Relaxed structures from a DFT study of an ordered monolayer of the carboxylic acid C5H10O2 (R-COOH → RCOO* + H*, R = butyl, H* on a surface anion) on bare monoclinic WO3(001)

They can include metastable forms, forms that only their symmetry keeps from distorting, and reference structures, such as a clean host or a free molecule. Many lattices were held, and may come from another functional. Learned potentials proposed many of the starting structures, and made any amorphous part.

A slab (10 C, 20 H, 52 O and 16 W atoms), relaxed in rev-vdW-DF2 with the first 32 atoms held:
98
Lattice="5.1873 5.2081 0 -5.2289 5.2081 0 0 0 42" pbc="T T F"
O -1.098 1.441 1.007
O -0.805 6.32 1
O -2.29 4.812 2.746
O 2.88 4.854 2.699
W -1.08 6.256 2.661
W 4.048 6.331 2.661
O -4.856 5.127 2.781
O -2.564 7.489 2.782
O 0.109 2.528 3.24
O 0.368 5.108 3.168
O 2.628 7.508 3.171
O 0.051 7.768 3.194
W 1.564 3.659 3.407
W -3.744 3.763 3.408
O 4.067 5.947 4.964
O -1.424 6.228 4.975
O 1.916 3.687 5.095
O -3.694 4.072 5.104
W -1.072 1.102 6.664
O 0.459 2.131 6.727
O -2.209 2.538 6.728
O 0.05 4.708 6.725
W -1.014 6.202 6.665
O 0.395 7.387 6.666
O 2.626 5.152 7.223
O -2.19 7.699 7.233
O -0.018 9.959 7.222
W 1.601 3.622 7.293
W -3.709 3.694 7.293
O -2.533 5.107 7.284
O -0.984 1.367 8.868
O -0.675 6.237 8.857
O 1.224 3.558 9.015
O 1.508 8.461 9.002
W -0.962 0.958 10.595
O -2.02 4.602 10.64
O 3.155 4.642 10.57
W -0.985 6.157 10.599
O -4.616 5.14 10.657
O -2.534 7.241 10.72
O 0.593 5.158 11.043
O 2.679 7.231 11.117
O 0.03 7.748 11.125
O 0.091 2.501 11.2
W 1.615 3.574 11.169
W 1.596 8.766 11.17
O 4.25 5.8 12.785
O -1.179 6.005 12.793
O 1.949 3.651 12.899
O -3.522 3.897 12.905
W -0.863 0.942 14.517
W -0.877 6.127 14.528
O 0.663 7.169 14.541
O 0.701 1.948 14.593
O -1.934 2.486 14.55
O 0.157 4.543 14.795
O -1.922 7.69 14.837
O 0.121 9.769 15.033
W -3.49 3.543 15.085
W 1.749 3.531 15.113
O -2.423 5.086 15.099
O 2.764 5.112 15.067
O -0.834 1.272 16.735
O -0.701 6.274 16.784
O 1.754 8.359 16.8
O 1.651 3.275 16.852
H -2.81 7.234 17.551
H -0.428 9.292 17.57
H -0.648 3.862 17.721
C -1.43 5.818 17.695
C 3.771 5.929 17.701
H 2.382 7.281 17.703
O -2.535 6.414 18.096
C 4.227 4.647 18.322
O 2.722 6.484 18.266
C -1.084 4.571 18.445
H 3.332 4.07 18.604
H -2.003 4.141 18.87
H 0.828 5.336 19.131
H -4.431 5.478 19.294
H 0.835 8.168 19.397
H 0.779 2.855 19.47
C -0.056 4.838 19.561
C -0.128 10.089 19.572
C 0.368 3.534 20.238
C 0.318 8.756 20.176
H -0.489 5.529 20.308
H 4.532 5.465 20.319
H -0.574 8.169 20.463
H -0.522 3.028 20.657
H 2.3 4.262 20.939
H -3.054 4.305 21.123
C 1.404 3.759 21.339
C 1.233 8.933 21.387
H 1.724 2.808 21.792
H 1.565 7.96 21.784
H 1 4.396 22.143
H 0.719 9.47 22.2

A slab (10 C, 20 H, 52 O and 16 W atoms), relaxed in rev-vdW-DF2 with the first 32 atoms held:
98
Lattice="5.1873 5.2081 0 -5.2289 5.2081 0 0 0 42" pbc="T T F"
O -1.098 1.441 1.007
O -0.805 6.32 1
O -2.29 4.812 2.746
O 2.88 4.854 2.699
W -1.08 6.256 2.661
W 4.048 6.331 2.661
O -4.856 5.127 2.781
O -2.564 7.489 2.782
O 0.109 2.528 3.24
O 0.368 5.108 3.168
O 2.628 7.508 3.171
O 0.051 7.768 3.194
W 1.564 3.659 3.407
W -3.744 3.763 3.408
O 4.067 5.947 4.964
O -1.424 6.228 4.975
O 1.916 3.687 5.095
O -3.694 4.072 5.104
W -1.072 1.102 6.664
O 0.459 2.131 6.727
O -2.209 2.538 6.728
O 0.05 4.708 6.725
W -1.014 6.202 6.665
O 0.395 7.387 6.666
O 2.626 5.152 7.223
O -2.19 7.699 7.233
O -0.018 9.959 7.222
W 1.601 3.622 7.293
W -3.709 3.694 7.293
O -2.533 5.107 7.284
O -0.984 1.367 8.868
O -0.675 6.237 8.857
O 1.253 3.533 9.02
O 1.516 8.467 9.003
W -0.959 0.972 10.6
O 3.181 4.638 10.589
W -0.936 6.144 10.603
O -2.006 4.611 10.665
O -4.602 5.154 10.668
O -2.509 7.236 10.822
O 0.635 5.167 10.964
O 2.688 7.237 11.118
O 0.04 7.753 11.114
O 0.099 2.516 11.194
W -3.587 3.575 11.179
W 1.642 3.56 11.178
O 4.286 5.814 12.8
O -1.015 5.926 12.805
O 1.866 3.753 12.919
O -3.542 3.869 12.918
W -0.817 0.949 14.534
W -0.925 6.174 14.542
O 0.711 2.015 14.581
O -1.926 2.5 14.553
O 0.666 7.172 14.715
O -1.903 7.734 14.68
O -2.418 5.119 15.046
W -3.453 3.52 15.133
W 1.729 3.6 15.128
O 0.155 4.623 15.093
O 2.803 5.141 15.076
O 0.166 9.809 15.069
O -0.83 1.389 16.719
O 1.868 3.187 16.819
O 1.879 8.451 16.857
O -1.232 6.628 17.013
H -2.019 7.257 17.012
H -0.361 4.091 17.636
H -0.093 9.566 17.639
C 3.922 6.081 17.776
H 2.619 7.476 17.927
H 0.699 5.397 18.142
C -1.366 5.87 18.175
H 3.506 4.108 18.332
C 4.388 4.775 18.326
C -0.254 4.895 18.388
O 2.987 6.698 18.474
O -2.314 6.063 18.911
H 1.014 2.628 19.304
H 0.816 8.222 19.518
H -4.572 5.526 19.746
C -0.236 4.326 19.807
C -0.266 10.073 19.752
H 1.897 4.029 19.896
H -1.166 3.757 19.985
C 0.978 3.434 20.056
H -0.757 8.041 20.312
C 0.139 8.687 20.258
H 4.214 5.312 20.429
H -0.245 5.161 20.532
C 0.998 2.841 21.463
H 1.869 2.182 21.605
H -3.445 4.155 21.567
C 0.831 8.745 21.619
H 0.091 2.243 21.653
H 1.122 7.741 21.964
H 1.04 3.632 22.23
H 0.17 9.185 22.383

A slab (10 C, 20 H, 52 O and 16 W atoms), relaxed in rev-vdW-DF2 with the first 32 atoms held:
98
Lattice="5.1873 5.2081 0 -5.2289 5.2081 0 0 0 42" pbc="T T F"
O -1.098 1.441 1.007
O -0.805 6.32 1
O -2.29 4.812 2.746
O 2.88 4.854 2.699
W -1.08 6.256 2.661
W 4.048 6.331 2.661
O -4.856 5.127 2.781
O -2.564 7.489 2.782
O 0.109 2.528 3.24
O 0.368 5.108 3.168
O 2.628 7.508 3.171
O 0.051 7.768 3.194
W 1.564 3.659 3.407
W -3.744 3.763 3.408
O 4.067 5.947 4.964
O -1.424 6.228 4.975
O 1.916 3.687 5.095
O -3.694 4.072 5.104
W -1.072 1.102 6.664
O 0.459 2.131 6.727
O -2.209 2.538 6.728
O 0.05 4.708 6.725
W -1.014 6.202 6.665
O 0.395 7.387 6.666
O 2.626 5.152 7.223
O -2.19 7.699 7.233
O -0.018 9.959 7.222
W 1.601 3.622 7.293
W -3.709 3.694 7.293
O -2.533 5.107 7.284
O -0.984 1.367 8.868
O -0.675 6.237 8.857
O 1.235 3.538 9.017
O 1.505 8.46 9.002
O -2.015 4.598 10.626
O 3.163 4.635 10.566
W -0.948 6.128 10.603
W 4.218 6.166 10.595
O -4.615 5.14 10.659
O -2.515 7.23 10.776
O 0.617 5.149 11
O 2.686 7.233 11.118
O 0.042 7.739 11.139
O 0.099 2.493 11.209
W 1.636 3.542 11.173
W 1.594 8.774 11.172
O 4.236 5.774 12.789
O -1.12 5.93 12.784
O 1.92 3.697 12.908
O -3.508 3.913 12.903
O 0.075 2.485 14.526
W -0.998 6.178 14.526
W 4.19 6.169 14.511
O 2.628 7.205 14.533
O 0.047 7.715 14.558
O -2.586 7.172 14.716
O 0.551 5.088 14.905
W 1.625 3.541 15.108
W -3.581 3.576 15.099
O -2.013 4.602 15.081
O 3.167 4.62 15.127
O -4.674 5.102 15.068
O -1.106 1.419 16.722
O -0.991 6.513 16.744
O 1.482 3.209 16.832
O 1.567 8.397 16.815
H -3.121 7.124 17.594
H -0.263 9.63 17.626
C -1.549 5.979 17.73
C 3.581 6.022 17.698
H -0.742 4.059 17.761
H 2.156 7.312 17.775
H 3.293 3.994 18.074
C 4.104 4.728 18.233
O -2.736 6.359 18.157
O 2.525 6.516 18.318
C -0.865 4.888 18.487
H 0.168 5.241 18.664
H -2.502 3.952 19.547
H 0.41 8.15 19.624
H -0.366 2.566 19.747
C 4.47 4.76 19.726
C -1.516 4.395 19.774
H 0.142 0.23 19.878
H -1.277 7.907 20.104
C -0.404 8.572 20.242
H 3.627 5.168 20.311
C -0.624 3.362 20.468
H -1.705 5.244 20.456
H 0.335 3.841 20.743
H -2.209 2.23 21.441
C -1.273 2.748 21.706
C 0.009 8.583 21.713
H 0.891 9.226 21.871
H 0.263 7.573 22.071
H -0.609 2.016 22.19
H -0.804 8.97 22.348
H -1.52 3.521 22.452

A slab (5 C, 10 H, 50 O and 16 W atoms), relaxed in rev-vdW-DF2 with the first 32 atoms held:
81
Lattice="5.1873 5.2081 0 -5.2289 5.2081 0 0 0 42" pbc="T T F"
O -1.098 1.441 1.007
O -0.805 6.32 1
O -2.29 4.812 2.746
O 2.88 4.854 2.699
W -1.08 6.256 2.661
W 4.048 6.331 2.661
O -4.856 5.127 2.781
O -2.564 7.489 2.782
O 0.109 2.528 3.24
O 0.368 5.108 3.168
O 2.628 7.508 3.171
O 0.051 7.768 3.194
W 1.564 3.659 3.407
W -3.744 3.763 3.408
O 4.067 5.947 4.964
O -1.424 6.228 4.975
O 1.916 3.687 5.095
O -3.694 4.072 5.104
W -1.072 1.102 6.664
O 0.459 2.131 6.727
O -2.209 2.538 6.728
O 0.05 4.708 6.725
W -1.014 6.202 6.665
O 0.395 7.387 6.666
O 2.626 5.152 7.223
O -2.19 7.699 7.233
O -0.018 9.959 7.222
W 1.601 3.622 7.293
W -3.709 3.694 7.293
O -2.533 5.107 7.284
O -0.984 1.367 8.868
O -0.675 6.237 8.857
O 1.199 3.58 9.012
O 1.516 8.449 9
O -2.031 4.607 10.646
O 3.117 4.651 10.557
O -4.626 5.111 10.624
W 4.236 6.139 10.577
W -1.026 6.188 10.596
O -2.552 7.26 10.645
O 0.543 5.145 11.134
O 2.691 7.223 11.141
O 0.033 7.736 11.131
O 0.09 2.468 11.215
W 1.581 3.589 11.189
W 1.614 8.744 11.177
O 4.257 5.699 12.736
O -1.351 6.119 12.802
O 1.999 3.569 12.902
O -3.523 3.905 12.905
O 0.555 7.247 14.445
W 4.291 6.04 14.451
W -0.957 6.136 14.524
O -1.982 2.375 14.61
O 0.156 4.591 14.578
O 0.586 1.941 14.711
O -2.417 4.99 15.125
O 2.782 5.08 15.129
O -2.041 7.612 15.078
W 1.683 8.678 15.111
O 0.107 9.798 15.106
W 1.646 3.537 15.18
O -0.461 6.14 16.662
O 1.676 8.26 16.809
O 1.313 3.532 16.872
H -3.164 5.925 17.319
H 4.797 5.455 17.695
C -0.511 6.129 17.907
H 0.951 7.345 17.967
H -1.573 4.352 18.333
C -2.945 6.036 18.393
O 0.362 6.823 18.611
H -2.904 7.121 18.59
C -0.219 0.626 18.718
H -0.309 1.725 18.691
C -1.566 5.401 18.675
H -3.985 4.305 19.172
C -4.067 5.404 19.218
H 4.162 5.439 19.355
H -1.323 5.43 19.748
H -3.945 5.682 20.28

A slab (5 C, 10 H, 50 O and 16 W atoms), relaxed in rev-vdW-DF2 with the first 32 atoms held:
81
Lattice="5.1873 5.2081 0 -5.2289 5.2081 0 0 0 42" pbc="T T F"
O -1.098 1.441 1.007
O -0.805 6.32 1
O -2.29 4.812 2.746
O 2.88 4.854 2.699
W -1.08 6.256 2.661
W 4.048 6.331 2.661
O -4.856 5.127 2.781
O -2.564 7.489 2.782
O 0.109 2.528 3.24
O 0.368 5.108 3.168
O 2.628 7.508 3.171
O 0.051 7.768 3.194
W 1.564 3.659 3.407
W -3.744 3.763 3.408
O 4.067 5.947 4.964
O -1.424 6.228 4.975
O 1.916 3.687 5.095
O -3.694 4.072 5.104
W -1.072 1.102 6.664
O 0.459 2.131 6.727
O -2.209 2.538 6.728
O 0.05 4.708 6.725
W -1.014 6.202 6.665
O 0.395 7.387 6.666
O 2.626 5.152 7.223
O -2.19 7.699 7.233
O -0.018 9.959 7.222
W 1.601 3.622 7.293
W -3.709 3.694 7.293
O -2.533 5.107 7.284
O -0.984 1.367 8.868
O -0.675 6.237 8.857
O 1.191 3.578 9.012
O 1.522 8.456 9
O 3.111 4.645 10.539
O -4.629 5.113 10.636
W 4.224 6.131 10.576
W -1.019 6.204 10.597
O -2.557 7.259 10.633
O -2.028 4.616 10.664
O 0.544 5.144 11.132
O 2.691 7.222 11.139
O 0.037 7.742 11.119
O 0.086 2.463 11.222
W -3.562 3.548 11.186
W 1.57 3.583 11.176
O 4.227 5.671 12.736
O -1.331 6.162 12.798
O 2.005 3.565 12.89
O -3.52 3.895 12.914
W 4.288 6.017 14.449
O 0.152 4.585 14.513
W -0.946 6.158 14.523
O 0.569 7.247 14.524
O 0.597 1.93 14.617
O -1.965 2.364 14.665
W 1.62 3.523 15.103
O -2.392 5.015 15.134
O 2.759 5.062 15.1
O -2.05 7.631 15.051
O 0.113 9.812 15.14
W -3.471 3.484 15.175
O -0.48 6.081 16.673
O 1.245 3.491 16.812
O 1.741 8.32 16.857
H -1.216 8.603 17.331
H 3.177 5.749 17.72
H 0.393 4.366 17.919
C -0.649 5.971 17.903
H -2.501 6.81 18.435
C -1.038 8.409 18.401
O -0.111 4.968 18.567
H 0.046 8.534 18.56
H -0.509 0.704 18.673
C 3.609 5.644 18.73
C -1.437 6.957 18.709
C 3.424 4.216 19.249
H 2.351 3.962 19.252
H 3.111 6.383 19.376
H -1.328 6.715 19.776
H 3.76 4.149 20.3

A slab (5 C, 10 H, 50 O and 16 W atoms), relaxed in rev-vdW-DF2 with the first 32 atoms held:
81
Lattice="5.1873 5.2081 0 -5.2289 5.2081 0 0 0 42" pbc="T T F"
O -1.098 1.441 1.007
O -0.805 6.32 1
O -2.29 4.812 2.746
O 2.88 4.854 2.699
W -1.08 6.256 2.661
W 4.048 6.331 2.661
O -4.856 5.127 2.781
O -2.564 7.489 2.782
O 0.109 2.528 3.24
O 0.368 5.108 3.168
O 2.628 7.508 3.171
O 0.051 7.768 3.194
W 1.564 3.659 3.407
W -3.744 3.763 3.408
O 4.067 5.947 4.964
O -1.424 6.228 4.975
O 1.916 3.687 5.095
O -3.694 4.072 5.104
W -1.072 1.102 6.664
O 0.459 2.131 6.727
O -2.209 2.538 6.728
O 0.05 4.708 6.725
W -1.014 6.202 6.665
O 0.395 7.387 6.666
O 2.626 5.152 7.223
O -2.19 7.699 7.233
O -0.018 9.959 7.222
W 1.601 3.622 7.293
W -3.709 3.694 7.293
O -2.533 5.107 7.284
O -0.984 1.367 8.868
O -0.675 6.237 8.857
O 1.203 3.596 9.013
O 1.505 8.448 9
W -0.944 0.954 10.594
O -2.048 4.608 10.625
O 3.119 4.667 10.582
O -4.631 5.117 10.635
W -1.052 6.185 10.58
O -2.56 7.274 10.627
O 0.525 5.157 11.143
O 2.684 7.231 11.141
O 0.017 7.734 11.138
O 0.09 2.489 11.202
W 1.584 3.618 11.188
W 1.592 8.739 11.176
O 4.284 5.77 12.79
O -1.425 6.106 12.754
O 1.994 3.584 12.901
O -3.531 3.903 12.905
W -0.845 0.865 14.53
O -1.999 2.415 14.519
W -1.009 6.139 14.453
O 0.527 7.19 14.518
O 0.647 1.991 14.614
O 0.12 4.627 14.7
O 0.151 9.773 15.049
O 2.776 5.063 15.052
O -2 7.593 15.134
W 1.715 8.657 15.102
W 1.659 3.558 15.185
O -2.391 5.009 15.194
O -0.859 1.281 16.692
O 1.714 8.21 16.793
O 1.381 3.526 16.886
H -3.617 5.74 17.378
H -1.271 4.898 17.77
C -1.014 1.106 17.916
H 2.563 7.351 17.893
C -3.817 5.911 18.448
H -0.24 9.669 18.475
H 1.547 1.785 18.614
O 3.149 6.843 18.553
C -0.046 0.317 18.743
C -1.381 5.308 18.789
H -1.102 6.376 18.755
H -3.076 4.055 19.281
C -2.814 5.127 19.293
H -0.651 4.791 19.431
H -0.3 0.435 19.807
H -2.887 5.448 20.348
